Relaxed structures: amorphous Ho0.7Si0.3O1.41N0.16 on GaN

The learned potential PET-MAD made the insulator by melting and quenching. DFT then relaxed each cell, the stacks only partly.

A periodic stack with two interfaces, and hydrogen caps where the channel is cut (Ga120H18Ho30N128O68Si13), relaxed in r2SCAN:
377
Lattice="9.5674 5.5237 0 -9.5674 5.5237 0 0 0 45.7864" pbc="T T T"
Ga -1.617 2.749 0.021
Ga 1.577 2.727 0.049
Ga 3.171 5.501 0.018
Ga -1.62 8.272 0.05
Ga 1.576 8.264 0.011
N -3.222 1.871 0.612
N 3.19 1.855 0.619
N -4.786 4.631 0.619
N -1.597 4.596 0.581
N 1.594 4.565 0.645
N 7.96 4.611 0.628
N -0.012 7.301 0.602
N 3.179 7.357 0.629
N 1.58 10.126 0.61
N -0.026 1.833 0.67
N 4.782 4.619 0.653
N -3.199 7.342 0.653
Ga -3.197 1.847 2.577
Ga -0.005 1.84 2.608
Ga 3.193 1.843 2.581
Ga -7.974 4.606 2.576
Ga -4.781 4.608 2.57
Ga -1.596 4.609 2.562
Ga 1.592 4.602 2.595
Ga 4.784 4.604 2.59
Ga 7.971 4.608 2.587
Ga -3.194 7.357 2.588
Ga 0 7.351 2.571
Ga 3.191 7.365 2.582
N 0 0 3.237
N -4.784 2.762 3.237
N -1.595 2.762 3.237
N 1.595 2.762 3.237
N 4.784 2.762 3.237
N -6.378 5.524 3.237
N -3.189 5.524 3.237
N 0 5.524 3.237
N 3.189 5.524 3.237
N 6.378 5.524 3.237
N -1.595 8.286 3.237
N 1.595 8.286 3.237
Ga 0 0 5.194
Ga -4.784 2.762 5.194
Ga -1.595 2.762 5.194
Ga 1.595 2.762 5.194
Ga 4.784 2.762 5.194
Ga -6.378 5.524 5.194
Ga -3.189 5.524 5.194
Ga 0 5.524 5.194
Ga 3.189 5.524 5.194
Ga 6.378 5.524 5.194
Ga -1.595 8.286 5.194
Ga 1.595 8.286 5.194
N -3.189 1.841 5.835
N 0 1.841 5.835
N 3.189 1.841 5.835
N -7.973 4.603 5.835
N -4.784 4.603 5.835
N -1.595 4.603 5.835
N 1.595 4.603 5.835
N 4.784 4.603 5.835
N 7.973 4.603 5.835
N -3.189 7.365 5.835
N 0 7.365 5.835
N 3.189 7.365 5.835
Ga -3.189 1.841 7.792
Ga 0 1.841 7.792
Ga 3.189 1.841 7.792
Ga -7.973 4.603 7.792
Ga -4.784 4.603 7.792
Ga -1.595 4.603 7.792
Ga 1.595 4.603 7.792
Ga 4.784 4.603 7.792
Ga 7.973 4.603 7.792
Ga -3.189 7.365 7.792
Ga 0 7.365 7.792
Ga 3.189 7.365 7.792
N 0 0 8.432
N -4.784 2.762 8.432
N -1.595 2.762 8.432
N 1.595 2.762 8.432
N 4.784 2.762 8.432
N -6.378 5.524 8.432
N -3.189 5.524 8.432
N 0 5.524 8.432
N 3.189 5.524 8.432
N 6.378 5.524 8.432
N -1.595 8.286 8.432
N 1.595 8.286 8.432
Ga 0 0 10.389
Ga -4.784 2.762 10.389
Ga -1.595 2.762 10.389
Ga 1.595 2.762 10.389
Ga 4.784 2.762 10.389
Ga -6.378 5.524 10.389
Ga -3.189 5.524 10.389
Ga 0 5.524 10.389
Ga 3.189 5.524 10.389
Ga 6.378 5.524 10.389
Ga -1.595 8.286 10.389
Ga 1.595 8.286 10.389
N -3.189 1.841 11.029
N 0 1.841 11.029
N 3.189 1.841 11.029
N -7.973 4.603 11.029
N -4.784 4.603 11.029
N -1.595 4.603 11.029
N 1.595 4.603 11.029
N 4.784 4.603 11.029
N 7.973 4.603 11.029
N -3.189 7.365 11.029
N 0 7.365 11.029
N 3.189 7.365 11.029
H -3.189 1.841 12.049
H 0 1.841 12.049
H 3.189 1.841 12.049
H -7.973 4.603 12.049
H -1.595 4.603 12.049
H 4.784 4.603 12.049
H -3.189 7.365 12.049
H 0 7.365 12.049
H 3.189 7.365 12.049
H -3.189 1.841 16.009
H 0 1.841 16.009
H 3.189 1.841 16.009
H -7.973 4.603 16.009
H -1.595 4.603 16.009
H 4.784 4.603 16.009
H -3.189 7.365 16.009
H 0 7.365 16.009
H 3.189 7.365 16.009
N -3.189 1.841 17.029
N 0 1.841 17.029
N 3.189 1.841 17.029
N -7.973 4.603 17.029
N -4.784 4.603 17.029
N -1.595 4.603 17.029
N 1.595 4.603 17.029
N 4.784 4.603 17.029
N 7.973 4.603 17.029
N -3.189 7.365 17.029
N 0 7.365 17.029
N 3.189 7.365 17.029
Ga 0 0 17.669
Ga -4.784 2.762 17.669
Ga -1.595 2.762 17.669
Ga 1.595 2.762 17.669
Ga 4.784 2.762 17.669
Ga -6.378 5.524 17.669
Ga -3.189 5.524 17.669
Ga 0 5.524 17.669
Ga 3.189 5.524 17.669
Ga 6.378 5.524 17.669
Ga -1.595 8.286 17.669
Ga 1.595 8.286 17.669
N 0 0 19.626
N -4.784 2.762 19.626
N -1.595 2.762 19.626
N 1.595 2.762 19.626
N 4.784 2.762 19.626
N -6.378 5.524 19.626
N -3.189 5.524 19.626
N 0 5.524 19.626
N 3.189 5.524 19.626
N 6.378 5.524 19.626
N -1.595 8.286 19.626
N 1.595 8.286 19.626
Ga -3.189 1.841 20.266
Ga 0 1.841 20.266
Ga 3.189 1.841 20.266
Ga -7.973 4.603 20.266
Ga -4.784 4.603 20.266
Ga -1.595 4.603 20.266
Ga 1.595 4.603 20.266
Ga 4.784 4.603 20.266
Ga 7.973 4.603 20.266
Ga -3.189 7.365 20.266
Ga 0 7.365 20.266
Ga 3.189 7.365 20.266
N -3.189 1.841 22.223
N 0 1.841 22.223
N 3.189 1.841 22.223
N -7.973 4.603 22.223
N -4.784 4.603 22.223
N -1.595 4.603 22.223
N 1.595 4.603 22.223
N 4.784 4.603 22.223
N 7.973 4.603 22.223
N -3.189 7.365 22.223
N 0 7.365 22.223
N 3.189 7.365 22.223
Ga 0 0 22.863
Ga -4.784 2.762 22.863
Ga -1.595 2.762 22.863
Ga 1.595 2.762 22.863
Ga 4.784 2.762 22.863
Ga -6.378 5.524 22.863
Ga -3.189 5.524 22.863
Ga 0 5.524 22.863
Ga 3.189 5.524 22.863
Ga 6.378 5.524 22.863
Ga -1.595 8.286 22.863
Ga 1.595 8.286 22.863
N 0 0 24.82
N -4.784 2.762 24.82
N -1.595 2.762 24.82
N 1.595 2.762 24.82
N 4.784 2.762 24.82
N -6.378 5.524 24.82
N -3.189 5.524 24.82
N 0 5.524 24.82
N 3.189 5.524 24.82
N 6.378 5.524 24.82
N -1.595 8.286 24.82
N 1.595 8.286 24.82
Ga 7.966 4.624 25.407
Ga -3.21 7.362 25.445
Ga 0.009 1.839 25.516
Ga 3.189 1.848 25.502
Ga -7.968 4.604 25.48
Ga -4.781 4.617 25.489
Ga -1.598 4.593 25.481
Ga 1.596 4.599 25.461
Ga 4.802 4.593 25.484
Ga 0.008 7.376 25.499
Ga 3.186 7.364 25.472
Ga 6.392 7.355 25.463
N 7.969 4.662 27.295
N -3.141 1.83 27.379
N 3.179 1.856 27.444
N -7.951 4.604 27.445
N 1.599 4.616 27.403
N 4.83 4.578 27.421
N -3.224 7.34 27.367
N 3.2 7.366 27.444
N -4.758 4.645 27.485
N -1.573 4.572 27.458
N 0.007 7.418 27.526
N 0.044 1.814 27.554
Ga -1.686 8.354 27.904
Ga -4.731 2.761 27.971
Ga 3.235 5.497 27.985
Ga -0.026 10.955 28.039
Ga -1.577 2.721 28.12
Ga 0.03 5.524 28.05
Ga 6.397 5.487 28.138
Ga -6.384 5.564 28.101
Ga -3.125 5.557 28.072
Ga 1.632 2.801 28.162
Ga -4.754 8.279 28.202
Ga 1.657 8.328 28.176
O -2.479 8.983 29.468
O -4.46 2.683 29.779
O 3.3 5.272 29.83
O -0.137 5.434 29.892
O 6.343 5.928 29.94
O -0.284 10.366 29.869
O -1.667 2.462 30.038
N 4.457 2.669 30.039
O 1.731 3.175 30.016
O -6.476 5.533 29.985
O -2.805 5.956 29.968
O 2.148 8.556 29.996
Si -3.185 1.936 30.486
Si 3.259 3.716 30.522
Si -1.382 9.277 30.596
Si -1.33 6.196 30.708
O -0.867 7.754 30.893
Si -7.043 4.325 30.969
Ho -4.643 6.497 31.299
Ho 3.542 6.974 31.304
Ho -0.375 0.833 31.547
O -5.731 3.821 31.817
Ho 0.879 4.631 31.968
O 1.561 6.637 32.044
O -1.625 10.038 32.004
O 3.12 4.082 32.089
O -1.29 5.449 32.126
O 6.058 7.542 32.053
N -8.121 4.907 32.195
O 0.669 2.473 32.704
O -3.437 7.285 32.953
O -5.946 6.349 33.213
O 3.692 7.041 33.463
Si -7.181 5.339 33.578
O -1.038 0.969 33.736
Ho -4.551 3.268 33.692
Ho 1.524 7.733 33.881
Si 0.318 1.816 34.14
Ho -1.921 6.109 34.133
Ho -1.722 9.946 34.254
O 0.444 5.341 34.356
Ho -4.948 8.011 34.376
O -6.658 4.059 34.468
O -2.667 4.12 34.523
O -8.184 6.159 34.637
O -0.574 8.093 34.846
O 5.809 4.319 35.03
O 2.672 3.986 35.166
Ho 4.065 5.904 35.255
Si 1.036 4.27 35.445
N 0.166 2.786 35.492
O -3.392 6.902 35.655
O 5.214 7.696 35.683
Ho -2.189 2.478 35.901
O 2.228 7.254 35.901
O 8.06 5.682 36.289
O -5.678 7.331 36.499
O -4.694 4.836 36.894
Si -4.361 6.425 36.879
O 1.085 4.853 36.984
Ho 0.219 7.282 37.031
Ho 3.254 8.844 37.041
Ho 0.507 0.799 37.127
O 4.277 5.261 37.336
Ho 6.649 4.428 37.387
Ho 2.967 3.507 37.458
O 1.476 9.969 37.522
O -1.734 3.052 37.926
O -1.073 5.931 38.067
O -1.265 8.682 38.226
O -3.71 6.659 38.345
O 1.419 2.452 38.493
Ho -3.185 4.425 38.668
O 1.798 7.512 38.747
O -4.932 2.99 39.03
Ho -0.04 4.313 38.982
O 6.332 5.733 38.981
O -0.125 0.564 39.19
O 4.283 3.532 39.24
Ho 4.24 5.825 39.406
Ho 0.354 9.503 39.627
Ho -1.964 7.098 39.796
Ho 7.718 6.491 40.347
Si 1.645 6.888 40.32
Ho 1.59 1.425 40.41
N 1.756 5.184 40.401
N -1.915 4.79 40.496
Si -5.064 2.968 40.654
Si 4.591 3.2 40.793
O -7.681 4.952 40.915
N 0.184 7.582 40.877
N 3.179 7.53 41.13
O 5.866 7.658 41.241
N -3.638 7.825 41.222
O -1.463 10.146 41.152
O 3.22 2.527 41.506
O -4.879 4.393 41.452
O 4.717 4.743 41.456
O -0.051 2.049 41.763
Ho -2.675 3.95 42.379
Ho 1.963 4.283 42.564
Ho 6.745 3.916 42.693
Ho 2.661 9.472 42.68
Ho -4.763 6.598 42.791
Ho 4.6 6.517 42.908
Ho -0.124 7.191 43.008
Si -0.078 1.84 43.398
O 0.229 5.261 43.814
O -3.16 5.498 43.828
O -0.069 0.32 43.928
O 1.273 2.626 43.947
O -1.431 2.659 43.893
O -4.988 2.896 43.89
O 3.098 5.41 43.949
O -6.375 5.607 43.914
O 6.261 5.645 43.935
O 1.459 8.248 43.954
O -4.569 8.335 43.961
O -1.599 8.298 44.002
Ga -4.826 2.811 45.731
Ga 0.029 5.434 45.688
Ga -3.188 5.53 45.703
Ga 4.804 2.79 45.766
Ga -6.388 5.542 45.753
Ga 6.364 5.546 45.771
Ga 9.549 5.519 45.769

A periodic stack with two interfaces, and hydrogen caps where the channel is cut (Ga120H18Ho30N128O68Si13), relaxed in r2SCAN:
377
Lattice="9.5674 5.5237 0 -9.5674 5.5237 0 0 0 46.8285" pbc="T T T"
Ga 3.184 5.475 0.048
Ga 4.77 8.274 0.015
Ga -4.786 8.265 0.078
Ga 1.572 8.286 0.091
Ga -6.42 5.528 0.188
N 0.008 1.825 0.559
N -1.625 4.574 0.598
N 1.549 4.588 0.605
N 7.956 4.6 0.597
N -0.013 7.336 0.624
N 3.166 7.332 0.627
N 6.377 7.355 0.6
N 3.152 1.848 0.685
N -4.807 4.596 0.664
N 4.788 4.602 0.669
N -3.198 7.351 0.659
N 1.54 10.114 0.71
Ga 0 1.844 2.544
Ga -3.179 1.84 2.553
Ga 3.179 1.853 2.617
Ga -4.776 4.601 2.607
Ga -1.596 4.594 2.55
Ga 1.58 4.6 2.566
Ga 4.791 4.609 2.601
Ga 7.968 4.605 2.566
Ga -3.188 7.361 2.596
Ga -0.007 7.353 2.579
Ga 3.19 7.359 2.595
Ga 1.578 10.126 2.637
N 0 0 3.237
N -4.784 2.762 3.237
N -1.595 2.762 3.237
N 1.595 2.762 3.237
N 4.784 2.762 3.237
N -6.378 5.524 3.237
N -3.189 5.524 3.237
N 0 5.524 3.237
N 3.189 5.524 3.237
N 6.378 5.524 3.237
N -1.595 8.286 3.237
N 1.595 8.286 3.237
Ga 0 0 5.194
Ga -4.784 2.762 5.194
Ga -1.595 2.762 5.194
Ga 1.595 2.762 5.194
Ga 4.784 2.762 5.194
Ga -6.378 5.524 5.194
Ga -3.189 5.524 5.194
Ga 0 5.524 5.194
Ga 3.189 5.524 5.194
Ga 6.378 5.524 5.194
Ga -1.595 8.286 5.194
Ga 1.595 8.286 5.194
N -3.189 1.841 5.835
N 0 1.841 5.835
N 3.189 1.841 5.835
N -7.973 4.603 5.835
N -4.784 4.603 5.835
N -1.595 4.603 5.835
N 1.595 4.603 5.835
N 4.784 4.603 5.835
N 7.973 4.603 5.835
N -3.189 7.365 5.835
N 0 7.365 5.835
N 3.189 7.365 5.835
Ga -3.189 1.841 7.792
Ga 0 1.841 7.792
Ga 3.189 1.841 7.792
Ga -7.973 4.603 7.792
Ga -4.784 4.603 7.792
Ga -1.595 4.603 7.792
Ga 1.595 4.603 7.792
Ga 4.784 4.603 7.792
Ga 7.973 4.603 7.792
Ga -3.189 7.365 7.792
Ga 0 7.365 7.792
Ga 3.189 7.365 7.792
N 0 0 8.432
N -4.784 2.762 8.432
N -1.595 2.762 8.432
N 1.595 2.762 8.432
N 4.784 2.762 8.432
N -6.378 5.524 8.432
N -3.189 5.524 8.432
N 0 5.524 8.432
N 3.189 5.524 8.432
N 6.378 5.524 8.432
N -1.595 8.286 8.432
N 1.595 8.286 8.432
Ga 0 0 10.389
Ga -4.784 2.762 10.389
Ga -1.595 2.762 10.389
Ga 1.595 2.762 10.389
Ga 4.784 2.762 10.389
Ga -6.378 5.524 10.389
Ga -3.189 5.524 10.389
Ga 0 5.524 10.389
Ga 3.189 5.524 10.389
Ga 6.378 5.524 10.389
Ga -1.595 8.286 10.389
Ga 1.595 8.286 10.389
N -3.189 1.841 11.029
N 0 1.841 11.029
N 3.189 1.841 11.029
N -7.973 4.603 11.029
N -4.784 4.603 11.029
N -1.595 4.603 11.029
N 1.595 4.603 11.029
N 4.784 4.603 11.029
N 7.973 4.603 11.029
N -3.189 7.365 11.029
N 0 7.365 11.029
N 3.189 7.365 11.029
H -3.189 1.841 12.049
H 0 1.841 12.049
H 3.189 1.841 12.049
H -7.973 4.603 12.049
H -1.595 4.603 12.049
H 4.784 4.603 12.049
H -3.189 7.365 12.049
H 0 7.365 12.049
H 3.189 7.365 12.049
H -3.189 1.841 16.009
H 0 1.841 16.009
H 3.189 1.841 16.009
H -7.973 4.603 16.009
H -1.595 4.603 16.009
H 4.784 4.603 16.009
H -3.189 7.365 16.009
H 0 7.365 16.009
H 3.189 7.365 16.009
N -3.189 1.841 17.029
N 0 1.841 17.029
N 3.189 1.841 17.029
N -7.973 4.603 17.029
N -4.784 4.603 17.029
N -1.595 4.603 17.029
N 1.595 4.603 17.029
N 4.784 4.603 17.029
N 7.973 4.603 17.029
N -3.189 7.365 17.029
N 0 7.365 17.029
N 3.189 7.365 17.029
Ga 0 0 17.669
Ga -4.784 2.762 17.669
Ga -1.595 2.762 17.669
Ga 1.595 2.762 17.669
Ga 4.784 2.762 17.669
Ga -6.378 5.524 17.669
Ga -3.189 5.524 17.669
Ga 0 5.524 17.669
Ga 3.189 5.524 17.669
Ga 6.378 5.524 17.669
Ga -1.595 8.286 17.669
Ga 1.595 8.286 17.669
N 0 0 19.626
N -4.784 2.762 19.626
N -1.595 2.762 19.626
N 1.595 2.762 19.626
N 4.784 2.762 19.626
N -6.378 5.524 19.626
N -3.189 5.524 19.626
N 0 5.524 19.626
N 3.189 5.524 19.626
N 6.378 5.524 19.626
N -1.595 8.286 19.626
N 1.595 8.286 19.626
Ga -3.189 1.841 20.266
Ga 0 1.841 20.266
Ga 3.189 1.841 20.266
Ga -7.973 4.603 20.266
Ga -4.784 4.603 20.266
Ga -1.595 4.603 20.266
Ga 1.595 4.603 20.266
Ga 4.784 4.603 20.266
Ga 7.973 4.603 20.266
Ga -3.189 7.365 20.266
Ga 0 7.365 20.266
Ga 3.189 7.365 20.266
N -3.189 1.841 22.223
N 0 1.841 22.223
N 3.189 1.841 22.223
N -7.973 4.603 22.223
N -4.784 4.603 22.223
N -1.595 4.603 22.223
N 1.595 4.603 22.223
N 4.784 4.603 22.223
N 7.973 4.603 22.223
N -3.189 7.365 22.223
N 0 7.365 22.223
N 3.189 7.365 22.223
Ga 0 0 22.863
Ga -4.784 2.762 22.863
Ga -1.595 2.762 22.863
Ga 1.595 2.762 22.863
Ga 4.784 2.762 22.863
Ga -6.378 5.524 22.863
Ga -3.189 5.524 22.863
Ga 0 5.524 22.863
Ga 3.189 5.524 22.863
Ga 6.378 5.524 22.863
Ga -1.595 8.286 22.863
Ga 1.595 8.286 22.863
N 0 0 24.82
N -4.784 2.762 24.82
N -1.595 2.762 24.82
N 1.595 2.762 24.82
N 4.784 2.762 24.82
N -6.378 5.524 24.82
N -3.189 5.524 24.82
N 0 5.524 24.82
N 3.189 5.524 24.82
N 6.378 5.524 24.82
N -1.595 8.286 24.82
N 1.595 8.286 24.82
Ga 0.01 1.835 25.449
Ga -3.203 1.858 25.412
Ga 4.774 4.597 25.387
Ga 3.172 1.833 25.473
Ga -4.781 4.607 25.517
Ga -1.591 4.623 25.48
Ga 1.597 4.611 25.471
Ga -3.169 7.368 25.468
Ga -0.008 7.382 25.535
Ga 3.193 7.375 25.491
Ga -1.567 10.108 25.462
Ga 1.604 10.118 25.502
N 4.827 4.588 27.324
N 0.011 1.848 27.377
N 3.147 1.846 27.434
N -1.576 4.631 27.449
N 1.644 4.659 27.408
N -3.153 7.395 27.39
N 3.24 7.383 27.442
N 6.351 7.368 27.375
N -1.549 10.14 27.442
N -4.755 4.609 27.506
N -0.034 7.433 27.519
N 1.625 10.105 27.453
Ga 6.408 5.52 27.73
Ga -1.591 2.751 27.906
Ga -4.781 8.271 27.895
Ga 3.285 5.53 28.027
Ga 1.546 2.826 28.064
Ga -6.379 5.523 28.14
Ga -9.509 5.553 28.111
Ga -3.162 5.581 28.117
Ga 0.038 5.576 28.1
Ga -4.759 2.764 28.173
Ga 1.622 8.266 28.155
Ga -1.645 8.35 28.312
O -1.79 2.612 29.722
O -4.78 8.213 29.749
O 3.791 5.436 29.801
O 1.341 2.93 29.891
O -9.462 5.506 29.906
O 0.246 5.529 29.908
O -3.117 5.981 29.923
O -6.431 5.569 29.991
O 1.938 7.993 29.958
O -4.456 2.712 30.057
N -2.131 8.609 30.203
Si -3.384 7.454 30.571
Si -3.038 2.243 30.753
Ho 2.94 1.991 30.963
Ho 2.083 5.997 31.009
Ho -0.44 3.797 31.071
O 6.581 6.134 31.055
Ho 5.055 4.44 31.31
Ho 2.825 9.393 31.348
Ho -1.024 10.296 31.389
O -2.473 3.094 32.017
O 3.059 4.112 32.02
N -4.153 7.663 32.061
O 0.17 2.447 32.649
O 0.567 5.346 32.637
O 0.856 9.582 32.584
O 2.636 7.488 32.744
O -5.261 4.415 32.929
O -6.947 6.968 33.105
Ho 0.444 7.419 33.347
O 8.428 5.532 33.64
Ho -4.95 6.44 33.647
Ho 1.736 3.603 33.657
Ho -1.632 2.203 33.884
O 5.797 7.207 34.09
Ho -8.491 5.787 34.156
Ho 3.855 8.386 34.323
O -1.505 7.655 34.393
N 5.511 4.55 34.933
O 2.446 4.969 35.135
O -1.506 4.242 35.212
O -6.773 4.808 35.203
Ho -1.795 9.681 35.195
Si 5.689 6.201 35.393
O 0.844 7.093 35.491
N 0.238 2.179 35.573
O -5.291 7.635 35.643
Ho -1.378 6.252 36.006
Si 4.91 3.556 36.152
Si 1.603 5.801 36.153
O 7.15 6.126 36.229
N 4.52 7.068 36.27
Si -0.554 3.467 36.367
O -0.004 9.979 36.552
N 0.342 4.889 37.003
Ho -6.185 5.886 37.021
O -3.173 8.501 36.995
Ho -0.463 0.868 37.535
N 4.234 4.406 37.484
O -2.912 5.917 37.482
O -1.53 2.92 37.566
Si 3.961 6.12 37.55
N 2.26 6.432 37.647
Ho 1.5 8.76 37.828
O -5.905 3.953 37.896
O 1.693 1.118 38.13
Si -3.408 7.281 38.182
Ho -3.855 3.13 38.285
O -4.99 7.134 38.444
Si 0.923 5.647 38.513
O 4.853 6.621 38.866
O 0.025 6.93 38.89
Ho 2.819 2.811 39.068
Ho 5.984 4.678 39.057
O -2.726 8 39.474
O 1.532 4.624 39.583
O 7.872 5.89 39.559
O 0.963 9.469 39.698
O -3.302 4.04 40.065
O 4.469 3.93 40.275
Ho -0.717 8.22 40.732
O -6.655 7.178 40.843
Ho -8.087 5.571 41.091
Si 8.162 6.091 41.189
Ho 2.896 5.047 41.42
O -0.232 1.657 41.53
Si -3.159 4.348 41.632
Ho -4.587 7.815 41.629
O -0.62 10.242 41.71
O -3.941 5.751 42.14
O 6.816 6.062 42.073
O -1.67 4.562 42.25
O -2.567 8.304 42.33
O -3.98 3.261 42.514
O 3.371 6.712 42.549
O -0.019 7.305 42.452
O 1.315 4.724 42.682
O 3.782 3.637 42.887
O -7.436 4.643 42.933
Ho -0.165 3.315 43.308
Ho 5.292 6.887 43.529
Ho -1.855 6.506 43.6
Ho -1.807 9.901 43.704
Ho 1.511 6.604 43.772
Ho -4.959 4.666 43.93
Si 3.294 3.646 44.442
Si 1.626 10.094 44.471
O 1.838 2.942 44.849
O -1.415 2.65 44.87
O 6.355 5.484 44.909
O -0.16 5.58 44.879
O 0.167 10.731 44.865
O 3.198 5.227 44.993
O -3.374 5.591 44.983
O -1.642 8.215 44.993
O 4.671 8.336 45.022
O 1.622 8.542 45.028
O 4.498 2.803 45.115
O -6.697 5.381 45.179
Ga -1.611 2.744 46.653
Ga 1.591 2.753 46.748
Ga -0.062 5.495 46.727
Ga -3.212 5.518 46.811
Ga 6.351 5.517 46.754
Ga -1.611 8.259 46.81
Ga -0.024 11.031 46.811
